Relaxed structures from a DFT study of the 180° domain wall on (10-10) in wurtzite Al0.833Gd0.167N

They can include metastable forms and reference structures, such as a clean host or a free molecule. Learned potentials proposed many of the starting structures, and made any amorphous part.

The alloy with the wall at one place (Al90Gd18N108), relaxed in r2SCAN+rVV10:
216
Lattice="10.2279 0 -0.0065 0 9.6835 -0.0062 -0.0167 1.5995 25.173" pbc="T T T"
N 2.84 5.799 0.795
N 8.071 8.475 0.776
N 2.849 2.137 0.89
N 7.89 5.555 0.864
Al 9.946 8.701 0.91
Al 4.733 2.225 1.014
Al 9.908 2.373 1.028
Al 9.837 5.568 0.952
Al 4.742 5.691 0.951
N 2.737 8.761 1.038
Al 4.663 8.75 1.023
N 8.003 2.51 1.209
Al 2.161 0.696 1.83
Al 7.324 7.096 1.764
Al 2.175 7.154 1.823
Gd 7.365 0.54 1.881
N 0.194 0.687 1.854
N 5.142 0.655 1.943
N 0.123 3.994 1.862
Gd 2.335 3.997 1.92
N 5.251 3.979 1.872
Al 7.296 4.083 1.858
N 0.264 7.137 1.869
N 5.415 7.2 1.87
N 2.926 6.845 3.546
N 2.73 0.916 3.64
N 7.986 4.277 3.591
N 7.875 7.2 3.599
Al 9.913 0.683 3.746
Al 4.629 0.76 3.741
Al 9.853 4.04 3.679
Al 4.808 7.079 3.681
Al 9.811 7.165 3.668
Al 4.717 3.978 3.826
N 8.058 0.484 3.932
N 2.864 3.939 4.091
N 0.202 2.375 4.625
Gd 7.371 2.414 4.641
N 0.289 5.584 4.584
Al 7.351 5.687 4.594
N 0.126 8.746 4.59
N 5.234 8.738 4.633
N 5.118 2.338 4.658
Al 2.148 2.356 4.717
Al 2.2 5.529 4.701
N 5.421 5.553 4.694
Gd 2.33 8.682 4.697
Al 7.301 8.66 4.657
N 8.058 5.763 6.338
Al 9.956 5.608 6.399
N 7.974 8.528 6.399
Al 9.862 8.703 6.392
Al 4.543 2.332 6.467
N 2.787 5.633 6.514
Al 4.669 5.571 6.487
Al 4.783 8.787 6.534
N 2.597 2.276 6.598
Al 10.064 2.399 6.556
N 8.239 2.474 6.616
N 2.922 8.826 6.86
N 5.332 0.779 7.177
N 0.421 7.194 7.161
N 5.003 3.931 7.434
N 5.34 7.136 7.431
Al 7.265 7.133 7.376
N 0.131 0.64 7.507
Gd 7.559 0.669 7.541
Al 2.244 4.01 7.463
N 0.299 4.05 7.497
Al 2.278 7.176 7.485
Al 2.088 0.684 7.57
Gd 7.287 4.114 7.571
N 7.686 7.089 9.238
Gd 4.791 0.756 9.344
N 2.782 3.982 9.298
Al 4.68 3.998 9.349
N 2.777 7.122 9.329
Al 4.791 7.099 9.325
Gd 9.937 7.179 9.279
N 2.564 0.756 9.404
Al 9.97 3.96 9.401
Al 9.954 0.746 9.507
N 8.106 4.048 9.611
N 7.983 0.701 9.775
Al 2.154 2.436 10.203
N 0.272 2.362 10.282
N 5.54 2.607 10.332
Al 2.256 5.529 10.307
N 5.344 5.534 10.257
Al 7.307 8.634 10.301
Al 2.229 8.733 10.261
Al 7.434 2.474 10.378
N 0.385 5.412 10.411
Al 7.285 5.559 10.377
N 5.427 8.559 10.351
N 0.386 8.956 10.467
N 2.943 2.602 11.881
N 8.063 8.406 11.957
N 2.898 8.5 11.986
Al 9.878 2.418 12.096
Al 4.797 2.461 12.081
N 8.04 2.602 12.095
N 2.871 5.568 12.114
Al 4.754 5.554 12.114
Al 4.746 8.647 12.108
N 7.937 5.543 12.226
Al 9.894 5.513 12.159
Al 9.894 8.685 12.173
N 0.386 3.931 12.899
Al 2.311 3.994 12.924
Gd 2.325 10.424 12.923
N 5.359 3.989 13.012
Al 7.276 3.957 13.028
Al 2.225 7.09 12.996
N 5.348 7.115 12.998
Al 7.282 7.126 12.997
Gd 7.522 10.346 12.978
N 5.062 10.394 12.992
N 0.297 7.115 13.064
N 10.128 10.394 13.121
N 2.648 3.89 14.819
N 7.27 7.491 14.831
N 7.318 3.649 14.88
Al 5.306 3.849 14.904
N 2.342 7.176 14.926
Al 5.378 7.282 14.891
Al 5.36 10.373 14.95
Al 0.374 7.222 14.999
Gd 0.347 3.882 15.109
Al 0.228 10.34 15.06
N 2.154 10.433 15.13
N 7.232 10.405 15.16
Al 3.006 5.54 15.723
N 4.801 2.249 15.841
N 4.959 5.6 15.782
Gd 7.746 5.566 15.848
Al 2.842 8.811 15.829
N 4.734 8.806 15.827
Al 2.92 2.286 15.896
N 9.899 8.75 15.886
Al 7.964 8.877 15.861
Al 7.874 2.22 15.982
N 9.948 5.814 16.004
N 9.75 2.05 16.074
N 2.226 5.334 17.416
N 2.218 8.915 17.569
Al 5.435 8.852 17.641
N 7.312 8.978 17.611
N 2.19 2.268 17.713
Al 5.382 2.275 17.653
Al 0.391 5.546 17.726
Al 5.344 5.494 17.672
Al 0.354 8.806 17.71
Al 0.277 2.195 17.794
N 7.307 2.308 17.842
N 7.155 5.213 17.982
N 4.607 3.872 18.3
Al 2.75 3.9 18.476
N 9.965 3.905 18.566
N 5.118 7.217 18.572
Al 2.848 10.353 18.561
N 4.788 10.394 18.64
Al 7.958 10.394 18.638
Al 8.09 3.804 18.698
Gd 2.779 7.103 18.742
N 0.102 7.15 18.746
Gd 7.975 7.15 18.678
N 9.882 10.318 18.696
Gd 5.559 3.934 20.31
N 2.13 4.216 20.272
N 2.179 10.077 20.319
Al 0.2 3.981 20.473
Al 5.447 7.247 20.484
Al 0.289 10.241 20.494
Al 5.472 10.327 20.496
N 7.421 10.304 20.467
N 7.847 3.868 20.619
Al 0.352 7.185 20.669
N 7.328 7.133 20.762
N 2.162 7.218 20.901
N 4.588 5.734 21.126
Al 8.131 2.158 21.431
N 10.129 2.243 21.449
Gd 2.69 2.3 21.355
Al 2.749 5.588 21.427
N 4.84 8.79 21.445
N 4.933 2.135 21.501
Al 8.154 5.574 21.497
N 10.036 5.56 21.511
Al 2.898 8.774 21.499
Al 7.964 8.752 21.499
N 9.874 8.752 21.489
N 7.367 1.946 23.148
Gd 5.277 5.601 23.228
N 7.513 5.732 23.205
Al 5.455 2.095 23.311
N 7.377 8.727 23.285
Al 0.362 8.767 23.298
Al 5.464 8.84 23.326
N 2.26 8.853 23.294
Al 0.372 2.282 23.402
Al 0.413 5.529 23.38
N 2.42 5.484 23.36
N 2.232 2.247 23.527
Al 8.055 7.206 24.15
Al 2.876 7.281 24.144
Al 8.088 10.218 24.114
Al 2.901 3.801 24.248
Gd 7.841 3.856 24.196
N 10.026 7.168 24.206
N 10.014 10.348 24.163
N 4.955 3.643 24.31
N 10.134 3.92 24.277
N 4.788 7.409 24.268
N 4.787 10.326 24.282
Al 2.85 10.35 24.29

The alloy with the wall at one place (Al90Gd18N108), relaxed in r2SCAN+rVV10:
216
Lattice="10.2279 0 0 0 9.6835 0 0.1389 1.5695 25.187" pbc="T T T"
N 7.926 8.533 0.823
N 2.754 2.407 0.929
Al 4.677 2.393 0.933
N 8.07 2.596 0.883
N 2.643 8.735 0.933
Al 9.971 2.44 0.981
Al 4.88 5.544 0.957
Gd 10.229 8.702 0.954
Al 4.652 8.762 0.953
Al 9.966 5.52 1.11
N 2.99 5.583 1.14
N 8.058 5.591 1.221
N 5.074 0.752 1.742
Gd 7.334 0.696 1.817
Al 2.262 0.784 1.83
N 5.464 3.93 1.833
Al 2.235 4.007 1.846
N 5.405 7.162 1.806
N 0.348 3.952 1.923
Al 7.407 4.014 1.906
Al 7.367 7.143 1.923
N 0.349 0.968 2.014
Al 2.339 7.081 2.026
N 0.482 6.883 2.147
N 2.835 0.49 3.573
Al 4.691 0.683 3.569
Al 4.769 4.032 3.628
N 2.901 4.154 3.555
Al 4.876 7.148 3.634
N 8.044 4.088 3.678
Al 10.003 0.729 3.834
Al 9.93 3.973 3.776
N 8.05 7.131 3.767
N 8.184 0.519 3.853
Al 9.97 7.081 3.854
N 2.953 7.181 3.859
N 5.639 8.815 4.179
N 4.983 2.367 4.571
Al 2.285 5.534 4.612
N 5.495 5.569 4.604
Al 7.424 5.568 4.633
Al 7.519 8.697 4.615
Al 2.209 8.772 4.616
N 0.308 8.731 4.729
Gd 7.354 2.296 4.827
N 0.087 2.364 4.782
Gd 2.398 2.352 4.757
N 0.354 5.524 4.786
N 3.01 5.171 6.33
Gd 5.029 8.799 6.291
N 2.795 9.063 6.383
Al 4.791 2.44 6.536
Al 4.894 5.393 6.451
N 7.99 5.479 6.494
Al 9.912 5.516 6.591
N 7.913 8.707 6.584
Al 9.912 8.741 6.605
Al 9.993 2.354 6.681
N 8.193 2.381 6.863
N 2.986 2.301 6.979
N 5.728 0.986 7.058
N 5.523 3.919 7.42
Al 7.36 7.001 7.431
Gd 2.466 7.084 7.384
N 0.319 0.681 7.523
Al 2.236 0.717 7.515
Al 7.52 0.779 7.462
Al 2.29 3.913 7.527
Al 7.438 3.931 7.512
N 0.361 3.973 7.494
N 5.316 6.913 7.501
N 0.142 7.133 7.539
Gd 5.144 0.764 9.232
N 7.451 0.883 9.29
N 7.37 6.839 9.279
Al 0.483 0.701 9.45
N 7.475 3.896 9.372
Al 0.399 3.961 9.414
N 2.312 4.029 9.404
Al 5.543 3.981 9.399
Al 5.475 6.964 9.411
N 2.498 0.668 9.455
Al 0.426 7.114 9.456
N 2.324 7.072 9.586
Al 8.096 2.346 10.204
N 10.026 2.318 10.243
Al 8.06 5.404 10.238
Gd 8.009 8.737 10.244
Al 2.91 2.476 10.261
N 4.837 5.473 10.309
N 9.998 5.535 10.348
N 10.261 8.771 10.318
N 4.805 2.582 10.411
Al 2.957 5.508 10.374
N 4.913 8.5 10.388
Al 2.957 8.633 10.363
N 2.183 2.579 11.94
N 7.303 5.243 11.947
N 7.519 2.313 12.039
Al 0.333 2.389 12.087
Al 5.575 2.363 12.134
Al 5.44 5.436 12.122
N 2.386 8.603 12.104
Al 0.495 5.519 12.168
N 2.412 5.521 12.222
Al 0.509 8.723 12.157
Al 5.482 8.751 12.22
N 7.352 8.941 12.347
Al 8.064 0.818 13.049
Al 2.945 3.898 13.013
Al 8.047 3.863 12.97
N 9.96 3.958 13.027
N 5.043 10.436 13.014
N 4.881 3.878 13.108
Gd 8.035 6.994 13.067
Al 3.003 7.137 13.064
N 4.966 7.085 13.1
N 10.279 7.139 13.081
N 10.13 10.389 13.084
Gd 2.826 10.498 13.124
N 2.222 3.577 14.734
N 7.385 1.024 14.774
Al 0.339 3.824 14.841
N 7.519 3.948 14.803
Al 5.574 3.89 14.891
Al 0.527 7.209 14.913
N 2.421 7.36 14.854
Al 5.521 10.485 14.859
Al 5.473 7.077 14.966
Al 0.424 10.37 15.017
N 7.328 6.912 15.102
N 2.281 10.366 15.285
N 4.861 2.333 15.827
N 9.97 2.272 15.829
Al 8.047 2.427 15.771
N 5.044 5.431 15.817
N 10.157 5.537 15.8
N 4.977 8.826 15.776
Gd 7.963 8.842 15.845
Al 2.956 2.272 15.905
Gd 2.845 5.423 15.863
Al 8.081 5.419 15.856
N 10.226 8.732 15.922
Al 3.023 8.798 15.912
N 7.31 2.488 17.497
Al 0.494 2.32 17.604
N 7.411 5.367 17.604
Al 5.531 5.474 17.631
Al 5.452 2.343 17.666
N 2.419 2.396 17.731
Al 0.432 5.5 17.69
Al 0.647 8.773 17.724
Al 5.333 8.789 17.69
N 2.54 8.753 17.774
N 7.179 8.792 17.869
N 2.28 5.444 18.031
N 9.886 3.882 18.312
N 4.806 7.078 18.359
Al 7.999 3.893 18.514
N 0.155 10.39 18.615
Al 3.073 3.892 18.73
N 4.97 3.925 18.668
Al 2.904 7.104 18.687
N 0.167 7.16 18.679
Al 2.957 10.439 18.664
N 4.903 10.439 18.695
Gd 8.102 10.534 18.734
Gd 8.142 7.086 18.768
Gd 0.362 3.942 20.437
N 2.601 3.828 20.525
Al 5.559 3.862 20.539
N 7.577 3.89 20.457
Al 0.509 10.368 20.517
N 2.409 10.461 20.496
Al 0.54 7.2 20.587
N 2.529 7.158 20.636
Gd 5.349 7.19 20.561
Al 5.485 10.457 20.61
N 7.359 10.42 20.788
N 7.554 7.169 20.913
N 10.072 8.784 21.363
Al 2.953 8.928 21.445
N 9.947 2.118 21.489
Al 3.082 2.298 21.484
N 4.992 2.334 21.522
Al 3.036 5.378 21.466
Al 8.098 5.495 21.52
Al 8.113 8.853 21.532
Al 8.043 2.285 21.587
N 4.902 5.29 21.587
N 9.995 5.768 21.596
N 4.796 9.044 21.629
Al 0.462 2.276 23.243
N 7.444 5.192 23.207
N 2.308 5.254 23.168
Al 0.434 8.833 23.2
N 7.426 9.021 23.231
N 2.275 9.056 23.154
N 2.387 2.301 23.292
Al 5.59 5.37 23.33
Al 0.463 5.494 23.34
Al 5.574 8.905 23.343
Al 5.566 2.313 23.381
N 7.482 2.32 23.437
N 10.023 10.386 23.951
Gd 2.865 7.173 24.144
Al 2.979 3.851 24.181
N 4.909 3.879 24.242
Al 8.205 3.873 24.216
N 10.135 3.867 24.182
N 5.304 7.127 24.211
Gd 7.969 7.128 24.207
Al 2.984 10.436 24.158
Al 8.148 10.399 24.165
N 0.195 7.184 24.323
N 4.897 10.412 24.262

The alloy with the wall at one place (Al90Gd18N108), relaxed in r2SCAN+rVV10:
216
Lattice="10.2279 0 0 0 9.6835 0 0.1389 1.5695 25.187" pbc="T T T"
N 7.93 8.512 0.805
N 2.765 2.392 0.941
N 8.079 2.602 0.869
Gd 0.007 8.688 0.945
N 2.649 8.724 0.941
Al 4.683 2.377 0.959
Al 9.981 2.435 0.967
Al 4.888 5.536 0.987
Al 4.653 8.751 0.974
Al 9.972 5.512 1.1
N 3 5.568 1.16
N 8.061 5.588 1.21
N 5.082 0.735 1.784
Gd 7.342 0.689 1.775
Al 2.265 0.771 1.841
N 5.407 7.159 1.842
N 0.361 3.945 1.908
N 5.468 3.912 1.87
Al 2.249 3.991 1.86
Al 7.411 4.014 1.894
Al 7.37 7.136 1.924
N 0.351 0.959 1.995
Al 2.339 7.069 2.037
N 0.481 6.871 2.14
N 2.832 0.476 3.588
Al 4.69 0.648 3.617
N 2.909 4.123 3.579
Al 4.771 4.007 3.676
Al 9.94 3.972 3.746
N 8.059 4.108 3.654
Al 4.865 7.137 3.676
N 8.17 0.484 3.811
Al 9.993 0.711 3.803
N 8.039 7.129 3.766
Al 9.963 7.072 3.841
N 2.944 7.163 3.865
N 5.594 8.792 4.279
Al 2.299 5.517 4.626
N 5.487 5.553 4.639
Al 7.414 5.566 4.633
Al 7.479 8.689 4.617
Al 2.213 8.754 4.634
N 4.997 2.323 4.655
Gd 7.366 2.304 4.742
N 0.07 2.357 4.742
N 0.303 8.723 4.696
Gd 2.394 2.323 4.785
N 0.36 5.507 4.768
N 3.016 5.184 6.355
Gd 5.037 8.781 6.426
N 2.774 9.033 6.417
Al 4.905 5.401 6.502
N 7.969 5.459 6.472
Al 9.885 5.479 6.543
Al 9.849 8.752 6.528
Al 4.806 2.384 6.627
Al 9.943 2.36 6.618
N 7.868 8.723 6.565
N 8.119 2.393 6.777
N 2.966 2.252 6.991
N 0.224 0.684 7.44
N 5.694 0.948 7.368
N 0.073 7.132 7.447
Gd 2.314 7.068 7.389
Al 2.119 0.695 7.538
Al 7.534 0.796 7.503
N 0.377 3.949 7.511
N 5.496 3.916 7.499
Al 7.409 3.931 7.521
Al 7.416 6.992 7.472
Al 2.31 3.89 7.554
N 5.435 6.88 7.611
N 8.043 6.849 9.228
Al 10.036 0.753 9.332
N 8.109 0.922 9.264
N 8.041 3.933 9.276
Al 9.942 3.944 9.33
N 2.906 3.986 9.344
Al 9.909 7.032 9.31
N 2.443 0.639 9.416
Gd 4.731 0.763 9.369
Al 4.853 3.994 9.354
Al 4.824 7.025 9.445
N 2.898 7.103 9.521
Al 2.169 2.404 10.212
Al 7.474 2.418 10.217
Al 7.372 5.397 10.197
N 0.389 5.511 10.23
N 0.278 2.368 10.284
N 5.587 2.56 10.339
Al 2.292 5.512 10.326
N 0.133 8.704 10.288
Al 2.11 8.666 10.291
Gd 7.595 8.757 10.29
N 5.431 5.498 10.365
N 5.367 8.55 10.374
N 2.996 2.595 11.869
N 8.131 5.224 11.884
Al 9.978 5.443 12.031
N 2.832 8.554 11.994
N 7.985 2.306 12.053
Al 9.896 2.286 12.134
Al 4.871 2.495 12.059
Al 4.729 8.608 12.122
N 2.818 5.51 12.192
Al 4.75 5.507 12.195
Al 9.98 8.846 12.249
N 8.127 9.03 12.443
Al 2.195 3.895 12.926
Al 7.434 3.864 12.932
N 5.207 10.406 12.92
Al 7.261 0.866 12.982
N 0.276 3.89 12.956
Gd 7.505 7.011 13
N 0.2 7.107 13.002
Al 2.215 7.128 12.969
N 5.488 3.959 13.053
N 5.21 7.101 13.131
N 0.3 10.437 13.111
Gd 2.602 10.456 13.09
N 7.219 1.116 14.789
N 2.226 3.586 14.78
N 7.603 3.994 14.83
N 2.314 7.394 14.826
Al 0.328 3.817 14.868
Al 5.64 3.92 14.945
Al 0.424 7.204 14.938
Al 5.391 10.508 14.914
Al 5.472 7.117 15.023
Al 0.484 10.388 15.034
N 7.372 6.962 15.146
N 2.349 10.391 15.316
Gd 7.991 8.945 15.744
N 9.961 2.253 15.837
N 4.843 2.393 15.849
Al 8.044 2.448 15.762
Gd 2.853 5.462 15.8
N 5.057 5.459 15.825
N 10.146 5.539 15.811
N 4.926 8.831 15.786
Al 2.964 2.308 15.931
Al 8.125 5.459 15.866
Al 2.988 8.788 15.912
N 10.228 8.762 15.93
N 7.313 2.516 17.494
Al 0.499 2.32 17.617
N 7.419 5.381 17.61
Al 5.539 5.488 17.645
Al 5.459 2.366 17.682
Al 0.453 5.504 17.695
Al 0.645 8.774 17.735
Al 5.348 8.814 17.685
N 2.416 2.402 17.753
N 2.534 8.749 17.779
N 7.194 8.848 17.78
N 2.309 5.455 17.992
N 9.901 3.888 18.313
N 4.833 7.102 18.366
Al 8.01 3.912 18.516
N 0.157 10.391 18.622
Al 3.077 3.906 18.727
N 4.976 3.943 18.681
Al 2.921 7.108 18.682
Gd 8.134 7.138 18.709
N 0.168 7.155 18.677
Al 2.959 10.442 18.666
N 4.908 10.452 18.695
Gd 8.103 10.554 18.717
Gd 0.367 3.94 20.442
N 2.606 3.836 20.526
Al 5.569 3.866 20.548
N 7.588 3.888 20.458
Al 0.516 10.367 20.519
N 2.417 10.46 20.501
Al 0.541 7.197 20.581
N 2.537 7.155 20.631
Gd 5.36 7.187 20.571
Al 5.492 10.457 20.614
N 7.366 10.418 20.777
N 7.573 7.173 20.869
N 10.084 8.782 21.363
Al 2.96 8.925 21.447
N 9.954 2.115 21.49
Al 3.089 2.301 21.483
N 5 2.335 21.528
Al 3.043 5.381 21.472
Al 8.108 5.503 21.502
Al 8.125 8.851 21.515
Al 8.05 2.282 21.581
N 4.91 5.289 21.602
N 10.006 5.768 21.599
N 4.804 9.043 21.634
Al 0.473 2.272 23.241
N 7.453 5.198 23.193
N 2.323 5.254 23.179
Al 0.448 8.829 23.195
N 7.432 9.015 23.214
N 2.289 9.051 23.159
N 2.4 2.299 23.296
Al 5.6 5.367 23.343
Al 0.476 5.495 23.338
Al 5.576 2.31 23.388
N 7.491 2.317 23.435
Al 5.582 8.903 23.35
N 10.034 10.381 23.945
Al 2.993 3.847 24.191
Al 8.216 3.877 24.201
N 10.145 3.866 24.173
N 5.317 7.124 24.233
Gd 7.982 7.13 24.2
Gd 2.877 7.171 24.161
Al 2.996 10.432 24.164
Al 8.158 10.39 24.151
N 4.926 3.873 24.263
N 0.206 7.183 24.321
N 4.909 10.409 24.278

The alloy with the wall at one place (Al90Gd18N108), relaxed in r2SCAN+rVV10:
216
Lattice="10.2279 0 0 0 9.6835 0 0.1389 1.5695 25.187" pbc="T T T"
N 7.916 8.522 0.814
N 2.752 2.398 0.938
N 8.067 2.602 0.879
N 2.636 8.728 0.941
Gd 10.22 8.696 0.947
Al 4.67 2.383 0.95
Al 9.968 2.439 0.972
Al 4.872 5.539 0.982
Al 4.641 8.755 0.969
Al 9.959 5.517 1.1
N 2.985 5.574 1.157
N 8.048 5.592 1.214
N 5.068 0.74 1.774
Gd 7.328 0.694 1.789
Al 2.256 0.777 1.84
N 5.396 7.162 1.836
N 5.457 3.917 1.862
N 0.35 3.951 1.907
Al 2.238 3.996 1.859
Al 7.399 4.018 1.899
Al 7.359 7.141 1.926
N 0.343 0.965 1.997
Al 2.328 7.075 2.034
N 0.471 6.877 2.137
N 2.825 0.484 3.585
Al 4.683 0.656 3.61
N 2.903 4.13 3.575
Al 4.766 4.015 3.669
Al 9.934 3.978 3.746
N 8.052 4.111 3.658
Al 4.86 7.144 3.671
N 8.169 0.494 3.821
Al 9.99 0.719 3.806
N 8.035 7.135 3.766
Al 9.958 7.078 3.84
N 2.938 7.17 3.86
N 5.594 8.801 4.269
N 4.994 2.333 4.645
Al 2.296 5.524 4.623
N 5.485 5.56 4.633
Al 7.412 5.572 4.633
Al 7.48 8.695 4.619
Al 2.211 8.761 4.631
N 0.071 2.366 4.744
N 0.301 8.729 4.694
Gd 2.393 2.332 4.785
Gd 7.364 2.31 4.757
N 0.357 5.514 4.765
N 3.019 5.192 6.349
Gd 5.042 8.794 6.418
N 2.777 9.042 6.411
Al 4.909 5.411 6.496
N 7.971 5.468 6.473
Al 9.888 5.489 6.542
Al 9.849 8.758 6.527
Al 4.812 2.399 6.613
Al 9.948 2.372 6.62
N 7.871 8.729 6.565
N 8.129 2.409 6.788
N 2.976 2.257 6.992
N 5.713 0.965 7.34
N 0.221 0.692 7.434
N 0.079 7.139 7.445
Gd 2.319 7.077 7.386
Al 2.112 0.701 7.527
Al 7.551 0.807 7.51
N 5.503 3.926 7.493
Al 7.416 3.945 7.531
N 0.386 3.961 7.51
Al 7.418 7 7.471
Al 2.319 3.9 7.551
N 5.436 6.893 7.599
N 8.05 6.858 9.224
Gd 4.711 0.803 9.322
Al 10.054 0.757 9.336
N 8.13 0.927 9.271
N 8.051 3.947 9.291
N 2.921 4.003 9.336
Al 4.87 4.006 9.349
Al 9.951 3.961 9.329
Al 9.914 7.041 9.311
N 2.419 0.65 9.402
Al 4.825 7.048 9.43
N 2.903 7.116 9.518
Al 2.183 2.42 10.199
Al 7.484 2.419 10.221
Al 7.401 5.416 10.217
N 0.395 5.52 10.243
N 0.292 2.394 10.278
N 5.602 2.559 10.326
Al 2.298 5.527 10.322
N 5.457 5.518 10.338
N 5.337 8.602 10.335
N 0.145 8.696 10.283
Al 2.121 8.678 10.289
Gd 7.568 8.758 10.284
N 3.036 2.577 11.84
N 8.161 5.269 11.926
N 2.834 8.604 12.001
N 7.993 2.317 12.058
Al 9.904 2.333 12.105
Al 4.92 2.46 12.059
Al 4.766 5.521 12.131
Al 10.03 5.46 12.068
Al 4.739 8.68 12.097
N 2.84 5.529 12.168
Al 9.975 8.794 12.219
N 8.116 8.943 12.424
Al 2.285 3.908 12.944
N 0.361 3.89 13.036
Al 7.455 3.871 12.966
N 5.535 3.979 13.015
Al 2.249 7.147 13.004
N 5.206 7.129 13.045
N 0.231 10.437 13.019
N 5.325 10.418 13.01
Al 7.388 0.837 13.06
Gd 7.449 6.988 13.114
N 0.285 7.111 13.051
Gd 2.454 10.494 13.07
N 3.002 3.584 14.655
N 8.09 1.05 14.787
Al 4.88 3.813 14.765
N 8.007 3.952 14.818
Al 4.746 7.254 14.85
N 2.85 7.402 14.783
Al 9.964 10.504 14.848
Al 9.968 3.932 14.896
Al 10.068 7.063 14.963
Al 4.843 10.394 14.957
N 8.212 6.853 15.165
N 2.994 10.375 15.239
N 0.412 2.332 15.746
N 5.438 2.316 15.747
Al 7.354 2.438 15.727
N 5.252 5.498 15.688
Al 2.346 2.282 15.832
Al 7.325 5.395 15.805
N 0.376 5.481 15.806
N 0.259 8.812 15.821
N 5.34 8.774 15.76
Gd 2.663 5.457 15.854
Al 2.298 8.814 15.856
Gd 7.626 8.828 15.851
Al 0.47 2.336 17.641
N 7.336 2.427 17.587
N 7.235 5.298 17.634
Al 5.456 2.314 17.692
N 2.403 2.38 17.748
Al 0.462 5.481 17.688
Al 5.389 5.458 17.659
Al 5.289 8.74 17.676
Al 0.552 8.789 17.775
N 2.436 8.759 17.764
N 7.148 8.684 17.976
N 2.293 5.421 18.081
N 9.848 3.906 18.295
N 4.697 7.067 18.335
Al 7.974 3.868 18.51
N 0.104 10.413 18.632
Al 2.941 10.426 18.634
Al 3.041 3.857 18.749
N 4.917 3.882 18.666
Gd 8.133 6.963 18.744
N 0.151 7.148 18.671
Al 2.825 7.112 18.692
N 4.879 10.401 18.672
Gd 8.069 10.456 18.772
Gd 0.336 3.95 20.433
N 2.57 3.82 20.547
Al 5.541 3.86 20.543
N 7.558 3.895 20.462
Gd 5.341 7.199 20.522
Al 0.493 10.377 20.53
N 2.394 10.453 20.486
Al 0.511 7.202 20.597
N 2.49 7.164 20.642
Al 5.46 10.448 20.619
N 7.328 10.422 20.819
N 7.543 7.159 20.899
N 10.05 8.79 21.363
Al 2.931 8.921 21.446
N 9.932 2.127 21.493
Al 3.057 2.291 21.49
N 4.969 2.331 21.524
Al 3.016 5.382 21.465
Al 8.075 5.493 21.527
Al 8.09 8.84 21.53
Al 8.026 2.289 21.592
N 4.888 5.304 21.576
N 9.977 5.767 21.601
N 4.778 9.027 21.63
Al 0.451 2.278 23.246
N 7.423 5.189 23.209
N 2.304 5.258 23.177
Al 0.422 8.833 23.199
N 7.409 9.011 23.231
N 2.263 9.057 23.158
N 2.375 2.298 23.302
Al 5.571 5.372 23.33
Al 0.457 5.495 23.34
Al 5.56 8.895 23.349
Al 5.554 2.308 23.387
N 7.468 2.319 23.444
N 10.009 10.386 23.946
Al 2.971 3.849 24.189
Al 8.194 3.875 24.214
N 10.124 3.87 24.177
N 5.292 7.122 24.229
Gd 7.959 7.124 24.206
Gd 2.855 7.175 24.158
Al 2.975 10.433 24.167
Al 8.135 10.391 24.16
N 4.902 3.876 24.25
N 0.185 7.185 24.318
N 4.888 10.406 24.272
